Relaxed structures from a DFT study of an O vacancy in amorphous In-Ga oxide (In:Ga = 1:2)

They can include metastable forms and reference structures, such as a clean host or a free molecule. Learned potentials proposed many of the starting structures, and made any amorphous part.

A periodic cell (Ga48In24O107, charge +2), relaxed in HSE06:
179
Lattice="13.1812 0 0 0 13.1812 0 0 0 13.1812" pbc="T T T"
O 5.907 10.796 0.036
O 8.055 8.626 0.187
In 1.307 8.715 0.21
In 3.755 10.869 0.227
Ga 8.236 0.624 0.302
O 2.932 4.488 0.421
O 1.573 1.9 0.515
O 7.847 5.366 0.64
Ga 4.867 0.637 1.025
In 6.957 3.479 1.026
In 11.954 6.591 0.954
O 5.228 7.319 1.031
Ga 9.677 8.76 0.982
O 8.546 12.154 1.037
O 8.718 2.212 1.137
O 3.317 12.786 1.068
O 1.682 10.565 1.428
Ga 6.88 11.38 1.5
Ga 10.5 11.832 1.499
O 4.759 2.399 1.598
In 7.23 7.166 1.572
Ga 0.75 12.128 1.665
In 10.701 2.199 1.954
O 9.345 7.306 2.083
O 2.242 8.061 2.081
O 12.295 11.349 2.063
Ga 2.466 4.832 2.152
O 10.046 10.099 2.21
Ga 1.248 2.02 2.297
O 12.587 8.086 2.263
O 4.206 10.11 2.281
O 5.743 12.642 2.33
O 12.7 2.795 2.415
O 11.16 5.239 2.432
O 0.73 5.581 2.35
O 10.471 0.196 2.614
O 7.191 9.959 2.553
O 1.084 0.295 2.921
In 4.371 7.758 2.871
O 6.618 3.617 3.049
Ga 12.212 9.781 3.026
O 2.391 3.211 3.126
Ga 2.416 9.939 3.118
Ga 12.667 4.479 3.17
Ga 0.942 7.489 3.232
O 3.539 5.791 3.271
Ga 4.648 11.522 3.393
Ga 10.003 6.265 3.457
O 6.35 7.229 3.497
In 4.676 2.833 3.598
Ga 8.633 10.059 3.6
O 0.724 9.522 3.937
O 2.894 11.652 4.038
O 8.002 1.111 4.15
O 10.194 2.805 4.058
Ga 9.541 0.083 4.226
In 8.167 3.351 4.305
O 8.571 5.551 4.367
O 3.426 8.875 4.383
O 8.798 8.514 4.599
O 11.353 10.023 4.619
O 8.755 11.592 4.59
Ga 1.72 12.945 4.616
Ga 6.645 0.089 4.832
O 5.047 1.061 4.76
O 11.024 7.032 4.752
Ga 7.575 7.102 4.826
O 5.829 11.552 4.788
O 1.222 6.734 4.87
O 12.46 4.455 4.993
O 4.537 4.006 5.269
In 2.993 5.471 5.277
Ga 11.399 2.998 5.47
O 0.306 12.228 5.491
Ga 10.492 8.677 5.556
O 2.425 1.125 5.67
O 12.685 1.722 5.703
O 10.312 0.056 5.923
In 12.642 6.405 5.882
In 13.101 10.178 5.939
Ga 3.21 8.725 6.166
O 7.447 3.47 6.288
Ga 4.102 0.838 6.421
O 3.892 6.984 6.378
Ga 12.115 13.115 6.401
O 7.142 7.341 6.633
O 12.069 8.389 6.643
O 7.195 12.954 6.609
Ga 5.593 3.67 6.719
O 1.887 4.438 6.703
In 1.154 2.47 6.778
In 5.675 11.121 6.802
In 9.034 11.648 6.817
O 1.684 9.485 6.865
O 9.535 9.587 6.914
O 10.587 3.488 7.117
O 4.607 9.389 7.214
Ga 5.478 6.827 7.337
O 11.876 11.386 7.314
O 5.144 2.036 7.379
O 4.334 12.524 7.457
Ga 8.769 3.365 7.564
Ga 8.462 8.406 7.804
O 5.281 5.037 7.865
O 12.975 6.325 7.917
O 7.392 10.685 7.912
O 12.114 0.796 8.111
O 8.827 1.626 8.149
O 10.024 7.27 8.193
In 6.76 0.995 8.281
Ga 1.109 5.089 8.284
O 0.087 3.528 8.371
O 1.982 1.595 8.487
Ga 11.966 7.858 8.473
Ga 1.448 9.9 8.7
Ga 10.36 0.811 8.777
Ga 11.542 3.461 8.791
O 8.428 4.604 8.863
O 1.752 11.73 8.913
O 12.844 9.505 9.006
O 5.125 7.339 9.087
Ga 4.371 9.013 9.086
Ga 11.632 11.005 9.103
O 9.873 12.248 9.056
In 0.59 0.221 9.329
O 7.603 8.392 9.341
Ga 9.583 5.987 9.408
O 2.193 5.563 9.611
O 2.677 9 9.603
Ga 6.897 11.093 9.641
O 5.119 10.572 9.729
In 3.673 12.109 9.66
O 6.652 2.473 9.816
O 11.034 4.911 9.753
In 4.301 5.38 9.812
O 4.199 0.901 9.919
O 6.691 12.905 9.887
O 10.904 2.138 10.023
Ga 2.834 2.096 10.075
O 11.827 7.489 10.34
Ga 7.389 3.994 10.385
Ga 6.911 7.137 10.412
O 12.406 12.221 10.403
O 10.675 10.144 10.494
O 6.279 5.418 10.56
O 3.429 3.604 10.964
O 8.714 6.444 10.992
O 1.388 1.252 11.081
O 7.88 10.696 11.139
In 5.79 1.24 11.249
In 12.216 5.713 11.249
In 9.599 11.838 11.211
Ga 11.664 8.932 11.456
O 8.779 3.678 11.65
O 0.332 4.17 11.565
O 3.775 6.34 11.635
O 5.978 8.244 11.596
Ga 9.995 2.277 11.664
O 3.066 11.986 11.705
O 9.091 0.658 11.818
In 2.028 5.339 11.833
Ga 12.672 11.613 12.141
O 13.15 9.825 12.166
Ga 6.964 9.621 12.3
In 0.077 2.318 12.396
O 3.979 1.401 12.517
O 5.912 3.331 12.462
Ga 9.079 5.374 12.474
Ga 2.392 0.303 12.645
Ga 4.49 7.674 12.579
O 0.468 6.787 12.727
O 3.233 8.991 12.707
O 10.877 5.406 12.794
Ga 4.101 3.225 12.883
O 10.934 11.772 12.859
O 11.294 2.217 13.002
O 6.448 0.583 13.127
O 11.018 8.266 13.062
O 0.553 12.75 13.111

A periodic cell (Ga48In24O107, charge +2), relaxed in r2SCAN:
179
Lattice="13.1812 0 0 0 13.1812 0 0 0 13.1812" pbc="T T T"
O 5.886 10.759 0.019
O 8.049 8.578 0.147
In 1.262 8.674 0.206
In 3.728 10.824 0.202
Ga 8.23 0.592 0.299
O 2.924 4.449 0.396
O 1.589 1.876 0.479
O 7.823 5.33 0.623
In 11.916 6.54 0.936
Ga 9.67 8.73 0.943
Ga 4.859 0.594 1.001
In 6.917 3.442 1.006
O 5.219 7.285 1.013
O 8.54 12.111 1.023
O 8.693 2.187 1.129
O 3.299 12.752 1.055
O 1.668 10.535 1.401
Ga 6.869 11.334 1.481
Ga 10.494 11.809 1.475
O 4.767 2.368 1.56
In 7.225 7.14 1.563
Ga 0.738 12.103 1.635
In 10.691 2.204 1.926
O 9.366 7.258 2.041
O 12.286 11.325 2.041
Ga 2.463 4.806 2.125
O 2.238 8.026 2.071
O 12.596 8.07 2.193
O 10.056 10.058 2.186
Ga 1.252 1.991 2.263
O 0.719 5.556 2.33
O 4.194 10.069 2.259
O 5.74 12.606 2.318
O 12.709 2.764 2.381
O 11.136 5.155 2.414
O 7.197 9.892 2.514
O 10.469 0.182 2.576
O 1.068 0.269 2.892
In 4.363 7.734 2.857
O 6.583 3.621 3.039
Ga 12.177 9.748 2.992
O 2.388 3.182 3.11
Ga 2.396 9.901 3.1
Ga 12.671 4.438 3.156
O 3.548 5.75 3.244
Ga 0.921 7.459 3.215
Ga 9.994 6.216 3.433
Ga 4.627 11.487 3.371
O 6.34 7.191 3.495
In 4.65 2.795 3.576
Ga 8.634 10.025 3.575
O 0.698 9.482 3.913
O 10.179 2.76 4.04
O 2.874 11.615 4.018
O 7.975 1.082 4.106
Ga 9.532 0.073 4.183
In 8.144 3.314 4.282
O 8.571 5.517 4.369
O 3.415 8.855 4.376
O 8.742 11.574 4.546
O 8.795 8.473 4.573
O 11.326 10 4.594
Ga 1.705 12.919 4.584
O 5.029 1.002 4.728
O 11.054 7.011 4.683
Ga 6.635 0.032 4.787
Ga 7.565 7.068 4.823
O 5.828 11.485 4.751
O 1.222 6.709 4.855
O 12.463 4.406 4.981
O 4.51 3.959 5.262
In 2.978 5.433 5.251
Ga 11.379 2.956 5.452
Ga 10.485 8.633 5.528
O 0.298 12.194 5.468
O 2.414 1.108 5.621
O 12.676 1.681 5.652
O 10.298 0.059 5.883
In 12.638 6.357 5.871
In 13.086 10.142 5.914
Ga 3.195 8.684 6.157
O 7.425 3.425 6.272
Ga 4.079 0.797 6.393
O 3.878 6.943 6.366
Ga 12.101 13.09 6.362
O 7.13 7.327 6.627
O 12.057 8.345 6.618
O 7.182 12.899 6.576
In 1.139 2.442 6.742
Ga 5.575 3.63 6.706
O 1.864 4.418 6.692
In 5.672 11.073 6.775
In 9.051 11.624 6.789
O 1.664 9.435 6.854
O 9.548 9.559 6.891
O 10.574 3.468 7.094
O 4.597 9.341 7.21
Ga 5.466 6.799 7.323
O 11.827 11.359 7.271
O 5.111 1.996 7.36
O 4.312 12.476 7.427
Ga 8.752 3.341 7.548
Ga 8.43 8.427 7.796
O 5.281 5.003 7.852
O 12.935 6.276 7.918
O 7.402 10.61 7.881
O 12.095 0.78 8.072
O 8.815 1.595 8.124
In 6.744 0.954 8.245
O 9.994 7.251 8.167
Ga 1.086 5.053 8.28
O 1.998 1.542 8.434
O 0.081 3.475 8.368
Ga 11.928 7.826 8.45
Ga 1.426 9.857 8.686
Ga 10.346 0.781 8.754
Ga 11.529 3.425 8.773
O 8.394 4.582 8.843
O 1.722 11.691 8.874
O 12.815 9.477 8.98
O 9.847 12.214 9.014
O 5.115 7.3 9.08
Ga 4.357 8.973 9.087
Ga 11.599 10.974 9.068
In 0.57 0.194 9.294
O 7.58 8.392 9.345
Ga 9.558 5.964 9.384
O 2.171 5.555 9.597
O 2.66 8.974 9.608
Ga 6.899 11.031 9.614
In 3.653 12.064 9.622
O 10.999 4.869 9.732
O 5.115 10.532 9.72
O 6.627 2.443 9.772
In 4.288 5.336 9.793
O 4.207 0.857 9.88
O 6.713 12.853 9.855
Ga 2.838 2.054 10.027
O 10.901 2.096 10.011
O 11.793 7.456 10.313
Ga 7.359 3.956 10.374
Ga 6.894 7.109 10.397
O 12.368 12.201 10.373
O 10.639 10.109 10.456
O 6.264 5.389 10.565
O 3.417 3.563 10.93
O 1.393 1.212 11.043
O 8.702 6.431 10.977
O 7.867 10.66 11.129
In 5.801 1.187 11.222
In 12.198 5.675 11.22
In 9.578 11.818 11.187
Ga 11.643 8.907 11.421
O 0.316 4.117 11.518
Ga 9.975 2.252 11.642
O 8.753 3.645 11.631
O 3.769 6.292 11.623
O 5.945 8.219 11.571
O 3.037 11.943 11.676
O 9.059 0.637 11.796
In 2.001 5.312 11.816
O 13.138 9.799 12.123
Ga 12.659 11.587 12.109
Ga 6.943 9.583 12.281
In 0.06 2.263 12.365
O 5.905 3.285 12.405
O 3.979 1.353 12.486
Ga 9.053 5.345 12.454
Ga 2.384 0.272 12.614
Ga 4.468 7.637 12.566
O 0.443 6.737 12.701
O 3.197 8.943 12.683
Ga 4.088 3.185 12.835
O 10.854 5.343 12.772
O 10.922 11.739 12.834
O 11.272 2.181 12.982
O 11.007 8.226 13.023
O 6.444 0.528 13.113
O 0.53 12.739 13.082

A periodic cell (Ga48In24O107, charge +2), relaxed in HSE06:
179
Lattice="13.1812 0 0 0 13.1812 0 0 0 13.1812" pbc="T T T"
O 5.893 10.761 0.012
O 8.041 8.592 0.163
In 1.293 8.68 0.186
In 3.741 10.834 0.202
Ga 8.222 0.589 0.278
O 2.918 4.453 0.398
O 1.559 1.865 0.491
O 7.833 5.331 0.615
In 11.94 6.557 0.93
Ga 4.853 0.602 1
In 6.943 3.445 1.002
O 5.215 7.284 1.006
Ga 9.663 8.725 0.958
O 8.532 12.119 1.013
O 3.303 12.751 1.044
O 8.704 2.177 1.113
O 1.668 10.53 1.404
In 7.216 7.131 1.548
Ga 6.866 11.345 1.475
Ga 10.486 11.797 1.475
O 4.744 2.363 1.574
Ga 0.736 12.093 1.641
In 10.687 2.164 1.93
O 12.281 11.314 2.039
Ga 2.452 4.797 2.128
O 9.331 7.271 2.058
O 2.228 8.026 2.057
O 12.573 8.051 2.239
O 10.033 10.064 2.186
Ga 1.235 1.986 2.273
O 0.716 5.546 2.326
O 4.192 10.075 2.256
O 5.729 12.607 2.306
O 12.686 2.76 2.391
O 11.146 5.204 2.407
O 7.177 9.924 2.529
O 10.458 0.162 2.59
In 4.357 7.723 2.847
O 1.07 0.26 2.897
O 6.604 3.582 3.024
Ga 12.199 9.746 3.002
O 2.377 3.176 3.102
Ga 12.653 4.444 3.146
Ga 2.402 9.904 3.094
O 3.525 5.756 3.247
Ga 0.928 7.454 3.209
Ga 9.989 6.231 3.433
Ga 4.634 11.487 3.369
O 6.336 7.194 3.473
In 4.662 2.798 3.574
Ga 8.619 10.024 3.575
O 0.71 9.487 3.913
O 10.18 2.77 4.034
O 2.88 11.617 4.014
O 7.988 1.076 4.125
Ga 9.527 0.049 4.202
In 8.153 3.316 4.281
O 8.557 5.516 4.343
O 3.413 8.841 4.359
O 8.784 8.479 4.575
O 11.339 9.988 4.594
O 8.741 11.557 4.565
Ga 1.706 12.911 4.592
O 5.033 1.026 4.736
O 11.01 6.997 4.728
Ga 6.631 0.055 4.808
O 1.209 6.699 4.846
Ga 7.561 7.067 4.801
O 5.815 11.517 4.764
O 12.446 4.42 4.968
O 4.523 3.971 5.245
In 2.979 5.436 5.253
Ga 11.385 2.963 5.446
Ga 10.478 8.642 5.532
O 0.292 12.193 5.467
O 2.411 1.091 5.646
O 12.671 1.687 5.679
O 10.298 0.021 5.898
In 12.628 6.37 5.858
In 13.087 10.143 5.915
Ga 3.196 8.69 6.142
O 7.433 3.435 6.264
Ga 4.088 0.803 6.397
O 3.878 6.949 6.354
Ga 12.101 13.08 6.377
O 7.128 7.306 6.609
O 12.055 8.354 6.619
O 7.181 12.919 6.585
Ga 5.579 3.635 6.695
O 1.873 4.403 6.679
In 1.14 2.435 6.754
O 1.67 9.45 6.841
In 5.661 11.086 6.777
In 9.02 11.613 6.793
O 9.521 9.552 6.889
O 10.573 3.453 7.092
O 4.593 9.355 7.19
Ga 5.464 6.792 7.313
O 11.863 11.351 7.29
O 5.13 2.001 7.355
O 4.32 12.49 7.433
Ga 8.756 3.33 7.54
O 5.268 5.002 7.84
Ga 8.448 8.371 7.78
O 12.961 6.29 7.893
O 7.378 10.65 7.888
O 12.1 0.761 8.087
O 8.813 1.591 8.125
O 10.01 7.235 8.169
In 6.746 0.96 8.257
O 0.073 3.493 8.348
Ga 1.095 5.054 8.26
Ga 11.952 7.823 8.449
O 1.968 1.56 8.463
Ga 1.434 9.865 8.675
Ga 10.347 0.776 8.753
Ga 11.528 3.426 8.767
O 8.414 4.569 8.838
O 1.738 11.695 8.889
O 12.83 9.469 8.982
O 9.859 12.213 9.031
O 5.111 7.304 9.063
Ga 4.357 8.978 9.062
Ga 11.618 10.969 9.079
In 0.576 0.186 9.305
O 7.589 8.357 9.317
Ga 9.57 5.952 9.384
O 2.179 5.528 9.587
O 2.664 8.965 9.579
Ga 6.883 11.058 9.617
In 3.659 12.074 9.635
O 11.02 4.876 9.729
O 5.105 10.537 9.705
O 6.638 2.438 9.792
In 4.287 5.345 9.788
O 4.185 0.866 9.895
O 6.677 12.87 9.863
O 10.89 2.103 9.999
Ga 2.82 2.061 10.051
O 11.813 7.454 10.316
Ga 7.376 3.959 10.361
Ga 6.897 7.102 10.388
O 12.392 12.186 10.379
O 6.265 5.383 10.536
O 10.661 10.109 10.47
O 3.415 3.569 10.94
O 8.7 6.41 10.968
O 1.374 1.217 11.057
O 7.865 10.662 11.115
In 5.776 1.206 11.225
In 12.202 5.678 11.225
In 9.585 11.803 11.187
Ga 11.65 8.897 11.432
O 0.319 4.135 11.541
Ga 9.981 2.242 11.64
O 8.765 3.643 11.626
O 3.762 6.304 11.611
O 5.964 8.209 11.572
O 3.052 11.951 11.681
O 9.077 0.623 11.793
In 2.014 5.304 11.809
O 13.136 9.79 12.142
Ga 12.658 11.578 12.117
Ga 6.95 9.586 12.276
In 0.063 2.283 12.372
O 5.897 3.296 12.439
Ga 9.065 5.339 12.449
O 3.965 1.366 12.493
Ga 2.378 0.268 12.621
Ga 4.476 7.639 12.556
O 0.454 6.752 12.703
O 3.219 8.956 12.683
O 10.863 5.371 12.77
O 10.92 11.737 12.835
Ga 4.087 3.19 12.86
O 11.28 2.182 12.978
O 11.004 8.231 13.038
O 6.435 0.549 13.103
O 0.539 12.715 13.087

A periodic cell (Ga48In24O107), relaxed in r2SCAN:
179
Lattice="13.1812 0 0 0 13.1812 0 0 0 13.1812" pbc="T T T"
O 8.072 8.689 0.138
Ga 8.104 0.64 0.196
In 3.719 10.801 0.185
In 1.241 8.723 0.26
Ga 3.568 3.011 0.482
O 1.631 2.102 0.638
O 2.682 4.626 0.56
O 7.874 5.387 0.604
Ga 9.713 8.77 0.91
O 8.458 12.145 0.87
Ga 4.779 0.532 1.046
O 8.67 2.227 1
In 6.985 3.545 1.027
O 5.259 7.381 0.964
O 3.233 12.685 0.989
In 11.912 6.532 1.063
O 1.652 10.552 1.44
Ga 6.883 11.319 1.449
Ga 10.472 11.855 1.404
In 7.251 7.216 1.542
Ga 0.752 12.145 1.685
In 10.666 2.228 1.833
O 4.186 2.048 2.009
O 9.387 7.33 2.027
O 2.139 8.048 2.13
O 10.061 10.127 2.14
O 12.28 11.391 2.062
O 12.487 8.156 2.249
O 12.627 2.846 2.335
Ga 2.204 5.004 2.279
O 4.19 10.047 2.258
O 5.706 12.556 2.268
O 10.408 0.194 2.422
Ga 1.157 2.109 2.413
O 0.454 5.71 2.399
O 11.002 5.118 2.517
O 7.25 9.963 2.555
In 4.288 7.779 2.795
O 1.073 0.331 2.925
Ga 12.074 9.83 3.011
O 6.636 3.45 3.05
Ga 2.373 9.936 3.134
O 1.988 3.47 3.327
Ga 12.56 4.425 3.279
O 3.452 5.86 3.286
Ga 0.792 7.572 3.324
O 6.247 7.352 3.401
Ga 4.692 11.429 3.398
Ga 9.894 6.249 3.47
Ga 8.707 10.146 3.605
In 4.865 2.642 3.819
O 10.238 2.365 3.913
O 0.647 9.543 3.931
O 2.919 11.642 3.998
Ga 9.648 0.4 4.125
O 8.301 5.663 4.133
O 7.943 1.116 4.214
In 8.187 3.364 4.428
O 3.385 8.891 4.396
O 8.834 11.744 4.504
O 8.763 8.569 4.587
O 11.216 10.004 4.617
Ga 1.748 12.941 4.58
O 10.954 6.988 4.749
Ga 7.46 7.222 4.717
O 5.892 11.431 4.775
O 1.112 6.699 4.901
O 5.221 0.923 5.002
Ga 6.847 13.091 4.998
O 12.397 4.363 5.1
O 4.5 3.995 5.278
In 2.884 5.403 5.257
O 0.356 12.184 5.479
O 2.472 1.132 5.562
O 12.704 1.734 5.618
Ga 11.206 2.931 5.57
Ga 10.46 8.592 5.629
O 10.407 0.222 5.849
O 9.626 3.932 5.822
In 13.059 10.161 5.913
In 12.516 6.304 5.973
Ga 3.138 8.684 6.171
Ga 12.207 13.167 6.32
O 7.185 3.186 6.354
O 3.751 6.934 6.417
Ga 4.055 0.729 6.461
O 6.893 7.527 6.46
O 12.145 8.388 6.556
In 9.398 11.663 6.667
In 1.106 2.434 6.775
Ga 5.482 3.615 6.791
O 1.978 4.346 6.795
In 5.692 11.017 6.793
O 7.35 12.586 6.751
O 1.671 9.53 6.85
O 9.454 9.542 6.941
O 11.629 11.348 7.147
O 4.529 9.345 7.244
Ga 5.373 6.836 7.305
Ga 8.836 3.264 7.363
O 4.672 2.132 7.548
O 4.33 12.416 7.471
O 10.856 2.754 7.558
Ga 8.031 8.62 7.628
O 5.293 5.067 7.859
O 0.062 6.377 7.918
O 10.495 7.028 7.92
O 12.333 0.601 8.083
O 7.102 10.141 8.099
O 8.754 1.576 8.212
O 2.124 1.391 8.327
Ga 1.236 5.05 8.376
Ga 12.103 7.838 8.44
O 0.245 3.481 8.548
Ga 10.516 1.005 8.576
O 8.568 4.544 8.692
Ga 1.476 9.909 8.685
In 7.057 0.545 8.839
O 12.851 9.588 8.888
O 1.76 11.726 8.896
Ga 11.69 3.479 9.025
O 8.055 7.43 8.964
Ga 11.625 11.074 9.025
O 9.974 12.368 8.978
Ga 3.634 2.038 9.12
O 5.244 7.369 9.099
Ga 4.404 9.015 9.126
Ga 9.555 6.127 9.182
In 0.686 0.268 9.443
O 2.692 8.991 9.615
Ga 6.839 11.258 9.595
O 2.279 5.57 9.732
In 3.651 12.042 9.689
O 10.995 4.939 9.814
In 4.407 5.331 9.826
O 5.121 10.559 9.902
O 4.605 0.678 9.951
O 6.818 2.335 10.003
O 11.086 2.025 10.13
Ga 7.646 3.94 10.161
O 3.975 3.342 10.319
O 12.03 7.56 10.333
Ga 7.046 6.975 10.419
O 10.659 10.127 10.396
O 12.431 12.184 10.389
O 6.419 5.247 10.582
O 8.843 6.401 11.015
O 7.878 10.707 11.025
In 9.645 11.862 11.098
O 1.299 1.198 11.185
In 12.17 5.77 11.28
Ga 11.686 8.982 11.418
In 5.382 2.081 11.463
O 6.087 8.191 11.483
Ga 10.024 2.192 11.642
O 8.818 3.618 11.629
O 0.359 4.251 11.585
O 9.012 0.625 11.732
O 3.897 6.22 11.682
O 2.943 11.895 11.666
In 1.995 5.518 11.895
Ga 12.693 11.657 12.133
Ga 6.98 9.639 12.21
O 13.163 9.868 12.164
In 0.116 2.379 12.404
Ga 2.315 0.249 12.536
Ga 9.139 5.311 12.453
Ga 4.551 7.659 12.507
O 3.778 1.459 12.63
O 3.209 8.904 12.689
O 0.462 6.824 12.777
O 10.927 11.741 12.792
O 10.921 5.323 12.878
O 11.312 2.172 12.977
O 5.319 3.561 13.041
O 11.033 8.229 12.988
O 6.309 0.892 13.14
O 5.884 10.764 13.154
O 0.515 12.809 13.166

A periodic cell (Ga48In24O107), relaxed in HSE06:
179
Lattice="13.1812 0 0 0 13.1812 0 0 0 13.1812" pbc="T T T"
O 8.068 8.687 0.148
Ga 8.092 0.638 0.182
In 1.278 8.737 0.237
In 3.732 10.819 0.19
Ga 3.606 3.024 0.493
O 1.608 2.087 0.64
O 2.692 4.613 0.555
O 7.881 5.396 0.593
Ga 9.709 8.753 0.922
O 8.452 12.152 0.867
O 8.669 2.218 0.988
In 7.018 3.559 1.031
In 11.952 6.538 1.049
O 5.248 7.377 0.96
O 3.246 12.694 0.987
Ga 4.782 0.541 1.05
O 1.655 10.556 1.443
Ga 6.88 11.329 1.446
Ga 10.467 11.844 1.404
In 7.237 7.214 1.532
Ga 0.738 12.136 1.692
In 10.663 2.199 1.829
O 4.213 2.063 2.018
O 9.34 7.343 2.051
O 2.133 8.057 2.114
O 10.049 10.123 2.134
O 12.271 11.379 2.068
O 12.602 2.842 2.338
Ga 2.198 4.99 2.272
O 12.458 8.134 2.291
O 4.187 10.051 2.259
O 5.699 12.555 2.267
O 10.403 0.184 2.418
Ga 1.13 2.1 2.408
O 0.459 5.704 2.378
O 11.018 5.167 2.505
O 7.236 9.984 2.561
In 4.284 7.775 2.79
O 1.065 0.321 2.933
O 6.675 3.44 3.047
Ga 12.079 9.822 3.02
Ga 2.373 9.939 3.128
O 1.951 3.466 3.308
Ga 12.554 4.431 3.263
O 3.43 5.866 3.28
Ga 0.798 7.577 3.312
O 6.243 7.341 3.386
Ga 4.692 11.429 3.398
Ga 9.893 6.262 3.47
Ga 8.699 10.138 3.595
In 4.919 2.637 3.819
O 10.234 2.365 3.903
O 0.647 9.545 3.928
O 2.917 11.641 3.996
Ga 9.648 0.398 4.12
O 8.31 5.66 4.146
O 7.949 1.11 4.238
In 8.197 3.361 4.442
O 3.375 8.88 4.38
O 8.849 11.735 4.486
O 8.751 8.571 4.585
O 11.218 9.99 4.621
Ga 1.739 12.928 4.588
Ga 7.456 7.218 4.704
O 10.919 6.973 4.79
O 5.877 11.449 4.787
O 1.104 6.689 4.878
O 5.24 0.938 5.016
Ga 6.854 13.088 5.021
O 12.373 4.376 5.08
O 4.504 3.995 5.253
In 2.89 5.409 5.25
O 0.344 12.179 5.49
O 2.464 1.103 5.587
O 12.711 1.745 5.649
Ga 11.212 2.931 5.568
Ga 10.451 8.589 5.635
O 10.421 0.206 5.829
O 9.623 3.902 5.832
In 13.044 10.158 5.913
In 12.524 6.315 5.953
Ga 3.131 8.697 6.157
Ga 12.208 13.173 6.33
O 7.179 3.201 6.359
O 3.743 6.945 6.401
O 6.878 7.523 6.445
Ga 4.063 0.732 6.46
O 12.141 8.387 6.554
In 9.415 11.645 6.618
In 1.121 2.438 6.785
Ga 5.47 3.624 6.781
O 1.967 4.355 6.774
O 1.665 9.545 6.836
In 5.693 11.024 6.798
O 7.384 12.547 6.75
O 9.426 9.539 6.926
O 4.516 9.361 7.226
O 11.603 11.345 7.155
Ga 5.36 6.839 7.296
Ga 8.832 3.25 7.371
O 4.627 2.162 7.529
O 4.356 12.431 7.475
O 10.854 2.74 7.562
Ga 8.013 8.608 7.619
O 5.264 5.075 7.846
O 0.058 6.381 7.894
O 10.489 7.064 7.963
O 12.334 0.58 8.098
O 7.071 10.115 8.103
O 8.764 1.562 8.211
O 2.103 1.419 8.356
Ga 1.233 5.059 8.359
Ga 12.111 7.841 8.443
O 0.233 3.502 8.529
Ga 10.527 0.999 8.599
O 8.576 4.524 8.705
Ga 1.474 9.927 8.672
In 7.124 0.52 8.893
O 8.031 7.408 8.944
O 12.851 9.598 8.871
O 1.786 11.736 8.908
Ga 11.684 3.481 9.015
Ga 11.62 11.079 9.037
O 9.989 12.377 9.031
Ga 3.637 2.043 9.118
O 5.224 7.375 9.085
Ga 4.394 9.022 9.102
Ga 9.547 6.122 9.18
In 0.694 0.262 9.45
O 2.685 8.998 9.59
Ga 6.839 11.228 9.593
O 2.275 5.542 9.73
In 3.66 12.05 9.711
O 11.005 4.949 9.801
In 4.4 5.332 9.821
O 5.112 10.562 9.887
O 4.593 0.685 9.956
O 6.841 2.31 10.036
O 11.082 2.041 10.134
Ga 7.645 3.931 10.172
O 4.005 3.342 10.31
O 12.08 7.565 10.345
Ga 7.041 6.967 10.409
O 10.676 10.127 10.42
O 12.464 12.165 10.389
O 6.414 5.244 10.559
O 8.834 6.399 11.004
O 7.877 10.703 11.03
In 9.645 11.851 11.113
O 1.27 1.188 11.201
In 12.169 5.769 11.268
Ga 11.696 8.973 11.432
In 5.375 2.069 11.463
O 6.096 8.182 11.483
Ga 10.027 2.191 11.649
O 8.834 3.627 11.629
O 0.356 4.269 11.611
O 9.022 0.622 11.736
O 3.882 6.235 11.67
O 2.962 11.918 11.682
In 1.995 5.521 11.895
Ga 12.694 11.652 12.135
Ga 6.984 9.631 12.215
O 13.162 9.865 12.186
In 0.117 2.394 12.407
Ga 9.148 5.321 12.445
Ga 4.554 7.662 12.499
Ga 2.308 0.263 12.553
O 3.769 1.483 12.639
O 3.232 8.927 12.685
O 0.489 6.841 12.78
O 10.929 11.751 12.793
O 10.927 5.362 12.866
O 11.318 2.186 12.978
O 11.036 8.23 13.004
O 6.296 0.861 13.123
O 5.359 3.538 13.052
O 5.888 10.756 13.155
O 0.52 12.786 13.174
